Relaxed crystal structures

La4Bi4O3S8F (I-42m), relaxed in r2SCAN+rVV10:
{"group": "I-42m", "cell": {"a": 5.725, "c": 27.093}, "sites": [["La", "8i", 0.2397, 0.2397, 0.0489], ["Bi", "8i", 0.2487, 0.2487, 0.3115], ["O", "2a", 0, 0, 0], ["O", "4c", 0, 0.5, 0], ["S", "8i", 0.2464, 0.2464, 0.4057], ["S", "8i", 0.2479, 0.2479, 0.1917], ["F", "2b", 0, 0, 0.5]]}

RbNi3BiS2 (R-3m), relaxed in r2SCAN+rVV10:
{"group": "R-3m", "cell": {"a": 5.286, "c": 19.36}, "sites": [["Rb", "3a", 0, 0, 0], ["Bi", "3b", 0, 0, 0.5], ["Ni", "9d", 0.5, 0, 0.5], ["S", "6c", 0, 0, 0.2474]]}

KPt3BiS2 (R-3m), relaxed in r2SCAN+rVV10:
{"group": "R-3m", "cell": {"a": 5.744, "c": 17.549}, "sites": [["K", "3a", 0, 0, 0], ["Bi", "3b", 0, 0, 0.5], ["Pt", "9d", 0.5, 0, 0.5], ["S", "6c", 0, 0, 0.2614]]}

KPt3PbS2 (R-3m), relaxed in r2SCAN+rVV10:
{"group": "R-3m", "cell": {"a": 5.707, "c": 17.205}, "sites": [["K", "3a", 0, 0, 0], ["Pb", "3b", 0, 0, 0.5], ["Pt", "9d", 0.5, 0, 0.5], ["S", "6c", 0, 0, 0.2646]]}

Ni6GeBi3S4 (Cm), relaxed in r2SCAN+rVV10:
{"group": "Cm", "cell": {"a": 10.834, "b": 7.879, "c": 7.917, "beta": 134.06}, "sites": [["Ni", "4b", 0, 0.2528, 0], ["Ni", "4b", 0.2604, 0.2657, 0.0068], ["Ni", "2a", 0.2379, 0, 0.2653], ["Ni", "2a", 0.734, 0, 0.7222], ["Ge", "2a", 0.9709, 0, 0.1719], ["Bi", "2a", 0.0112, 0, 0.7665], ["Bi", "2a", 0.4956, 0, 0.2449], ["Bi", "2a", 0.4908, 0, 0.7455], ["S", "4b", 0.2747, 0.2736, 0.293], ["S", "4b", 0.7242, 0.2729, 0.7028]]}

Ni3GeBiS2 (C2/m), relaxed in r2SCAN+rVV10:
{"group": "C2/m", "cell": {"a": 10.656, "b": 7.744, "c": 7.908, "beta": 134.24}, "sites": [["Ni", "4g", 0, 0.2412, 0], ["Ni", "4e", 0.25, 0.25, 0], ["Ni", "4i", 0.2401, 0, 0.2614], ["Ge", "4i", 0.9715, 0, 0.1853], ["Bi", "4i", 0.5086, 0, 0.2562], ["S", "8j", 0.2788, 0.2768, 0.2981]]}

Bi3Ni6S5 (Cm), relaxed in r2SCAN+rVV10:
{"group": "Cm", "cell": {"a": 10.68, "b": 7.86, "c": 7.838, "beta": 133.17}, "sites": [["Ni", "4b", 0, 0.2522, 0], ["Ni", "4b", 0.26, 0.265, 0.007], ["Ni", "2a", 0.2419, 0, 0.2826], ["Ni", "2a", 0.745, 0, 0.7296], ["S", "2a", 0.9631, 0, 0.1379], ["Bi", "2a", 0.023, 0, 0.7626], ["Bi", "2a", 0.5008, 0, 0.2583], ["Bi", "2a", 0.4896, 0, 0.7507], ["S", "4b", 0.2752, 0.2748, 0.2965], ["S", "4b", 0.723, 0.2765, 0.6973]]}

Ni6GeBi3S4 (Cm), relaxed in r2SCAN+rVV10:
{"group": "Cm", "cell": {"a": 10.948, "b": 7.834, "c": 7.879, "beta": 134.96}, "sites": [["Ni", "4b", 0, 0.2887, 0.003], ["Ni", "4b", 0.2594, 0.2364, -0.0017], ["Ni", "2a", 0.2862, 0, 0.2715], ["Ni", "2a", 0.707, 0, 0.6555], ["Bi", "2a", 1.0025, 0, 0.215], ["Bi", "2a", -0.0016, 0, 0.7602], ["Ge", "2a", 0.488, 0, 0.2221], ["Bi", "2a", 0.5123, 0, 0.7484], ["S", "4b", 0.2778, 0.2758, 0.2865], ["S", "4b", 0.7237, 0.2749, 0.6903]]}

Bi4Ni5S4 (Fmm2), relaxed in r2SCAN+rVV10:
{"group": "Fmm2", "cell": {"a": 7.957, "b": 10.905, "c": 11.199}, "sites": [["Bi", "4a", 0, 0, 0], ["Bi", "4a", 0, 0, 0.489], ["Bi", "8c", 0, 0.248, 0.2347], ["Ni", "4a", 0, 0, 0.2509], ["Ni", "16e", 0.241, 0.1274, 0.6064], ["S", "8b", 0.25, 0.25, 0.457], ["S", "8d", 0.228, 0, 0.7544]]}

Bi3Ni4S3 (P21/m), relaxed in r2SCAN+rVV10:
{"group": "P2_1/m", "cell": {"a": 11.906, "b": 5.483, "c": 6.883, "beta": 124.89}, "sites": [["Ni", "2a", 0, 0, 0], ["Ni", "4f", 0.3405, -0.0075, 0.013], ["Ni", "2e", 0.2587, 0.25, 0.2931], ["S", "2e", 0.0763, 0.25, 0.2917], ["S", "2e", 0.4436, 0.25, 0.3019], ["S", "2e", 0.7692, 0.25, 0.2871], ["Bi", "2e", 0.2517, 0.75, 0.2656], ["Bi", "2e", 0.9013, 0.75, 0.2157], ["Bi", "2e", 0.5826, 0.75, 0.2323]]}

Ni3Bi2S2 (Pmm2), relaxed in r2SCAN+rVV10:
{"group": "Pmm2", "cell": {"a": 5.293, "b": 4.046, "c": 6.052}, "sites": [["Ni", "2e", 0.2531, 0, 0], ["Ni", "1b", 0, 0.5, 0.1684], ["S", "1a", 0, 0, 0.2906], ["S", "1c", 0.5, 0, 0.7133], ["Bi", "1d", 0.5, 0.5, 0.2362], ["Bi", "1b", 0, 0.5, 0.7513]]}
